Relaxed structures from a DFT study of Si substituting for Al at the Σ3 (112)[1-10] symmetric tilt grain boundary in CsCl-type IrAl

They can include metastable forms and reference structures, such as a clean host or a free molecule. Learned potentials proposed many of the starting structures, and made any amorphous part.

A slab (Al79Ir80Si), relaxed in r2SCAN with the first 24 atoms held:
160
Lattice="8.4672 5.1851 0 -8.4672 5.1851 0 0 0 36.31" pbc="T T F"
Al -0.002 0.932 17.431
Ir -4.236 3.514 17.407
Ir -0.002 3.514 17.407
Ir 4.231 3.514 17.407
Al -4.236 6.117 17.431
Al -0.002 6.117 17.431
Al 4.231 6.117 17.431
Ir -0.002 8.699 17.407
Ir -2.119 1.817 18.763
Ir 2.114 1.817 18.763
Al -6.353 4.407 18.77
Al -2.119 4.407 18.77
Al 2.114 4.407 18.77
Al 6.348 4.407 18.77
Ir -2.119 7.002 18.763
Ir 2.114 7.002 18.763
Al -0.002 0.924 20.101
Ir -4.236 3.503 20.126
Ir -0.002 3.503 20.126
Ir 4.231 3.503 20.126
Al -4.236 6.109 20.101
Al -0.002 6.109 20.101
Al 4.231 6.109 20.101
Ir -0.002 8.688 20.126
Al -2.118 5.949 6.482
Al -6.337 5.974 6.509
Al 2.098 5.975 6.51
Al 6.348 5.962 6.529
Ir -2.12 3.38 6.666
Ir 2.099 3.37 6.655
Ir 2.131 8.556 6.655
Ir -2.12 8.518 6.751
Al -4.235 4.309 7.506
Al -0.006 4.309 7.505
Al 4.204 4.323 7.454
Al 0.023 9.507 7.453
Ir -0.008 1.656 7.686
Ir 4.238 6.841 7.685
Ir -4.221 6.852 7.718
Ir -0.017 6.852 7.718
Al -2.121 2.58 8.931
Al 2.114 2.574 8.924
Si -2.122 7.765 8.942
Al 2.111 7.759 8.924
Ir 6.345 5.148 8.982
Ir -6.367 5.165 8.968
Ir -2.122 5.219 8.973
Ir 2.123 5.165 8.968
Al -0.009 0.873 10.074
Ir 4.269 3.458 10.139
Al -4.261 6.044 10.09
Al 0.018 6.044 10.09
Al 4.234 6.058 10.074
Ir -0.048 8.643 10.138
Ir -4.238 3.477 10.156
Ir -0.007 3.477 10.156
Al -6.362 4.329 11.349
Al 2.119 4.329 11.349
Ir -2.122 6.937 11.341
Ir -2.122 1.743 11.374
Ir 2.111 1.74 11.371
Al -2.121 4.337 11.35
Al 6.346 4.353 11.378
Ir 2.112 6.926 11.371
Ir -0.002 0.031 12.584
Al -4.237 2.624 12.555
Al -0.005 2.624 12.555
Al 4.229 2.623 12.551
Ir -4.236 5.221 12.587
Ir -0.008 5.221 12.588
Ir 4.225 5.216 12.584
Al -0.004 7.808 12.552
Ir -2.121 3.491 13.798
Ir 2.111 3.49 13.796
Al -6.353 6.08 13.805
Al -2.121 6.08 13.801
Al 2.111 6.08 13.805
Al 6.346 6.08 13.806
Ir -2.121 8.671 13.796
Ir 2.113 8.675 13.796
Ir -0.004 1.772 14.998
Al -4.237 4.365 15.02
Al -0.004 4.365 15.02
Al 4.229 4.364 15.019
Ir -4.237 6.958 14.998
Ir -0.004 6.958 14.998
Ir 4.229 6.957 14.998
Al -0.003 9.549 15.019
Ir -6.353 5.232 16.247
Ir -2.12 5.232 16.248
Ir 2.114 5.232 16.247
Ir 6.347 5.232 16.247
Al -2.12 2.634 16.273
Al 2.114 2.634 16.273
Al -2.12 7.818 16.275
Al 2.114 7.819 16.273
Al -2.119 2.627 21.269
Al 2.114 2.627 21.269
Ir -6.353 5.228 21.278
Ir -2.12 5.228 21.278
Ir 2.114 5.228 21.278
Ir 6.348 5.228 21.278
Al -2.119 7.812 21.269
Al 2.114 7.812 21.269
Ir -0.003 1.754 22.534
Al -4.237 4.351 22.512
Al -0.004 4.351 22.512
Al 4.23 4.351 22.511
Ir -4.237 6.939 22.534
Ir -0.004 6.939 22.534
Ir 4.23 6.94 22.534
Al -0.004 9.536 22.511
Ir -2.121 3.488 23.722
Ir 2.112 3.488 23.722
Al -6.354 6.07 23.747
Al -2.12 6.071 23.747
Al 2.113 6.071 23.747
Al 6.347 6.071 23.747
Ir -2.122 8.673 23.722
Ir 2.112 8.673 23.722
Ir -0.004 0.002 24.944
Ir -4.238 5.187 24.944
Ir -0.004 5.187 24.944
Ir 4.229 5.187 24.944
Al -4.237 2.601 24.965
Al -0.004 2.601 24.965
Al 4.23 2.601 24.965
Al -0.004 7.786 24.965
Ir -2.121 1.742 26.156
Ir 2.112 1.742 26.156
Al -6.354 4.33 26.239
Al -2.121 4.33 26.239
Al 2.113 4.33 26.239
Al 6.347 4.33 26.239
Ir -2.121 6.927 26.156
Ir 2.112 6.927 26.156
Ir -4.238 3.437 27.35
Ir -0.004 3.437 27.35
Ir 4.23 3.437 27.35
Ir -0.004 8.622 27.35
Al -0.003 0.84 27.387
Al -4.237 6.025 27.387
Al -0.003 6.025 27.387
Al 4.231 6.025 27.387
Ir -6.35 5.108 28.638
Ir -2.117 5.108 28.638
Ir 2.117 5.109 28.638
Ir 6.35 5.108 28.638
Al -2.119 2.565 28.803
Al 2.114 2.565 28.803
Al -2.119 7.75 28.803
Al 2.114 7.75 28.803
Ir -0.001 1.635 29.658
Ir -4.235 6.82 29.658
Ir -0.001 6.82 29.658
Ir 4.233 6.82 29.658
Al -4.233 4.231 29.811
Al 0.001 4.231 29.811
Al 4.234 4.231 29.811
Al 0 9.416 29.811
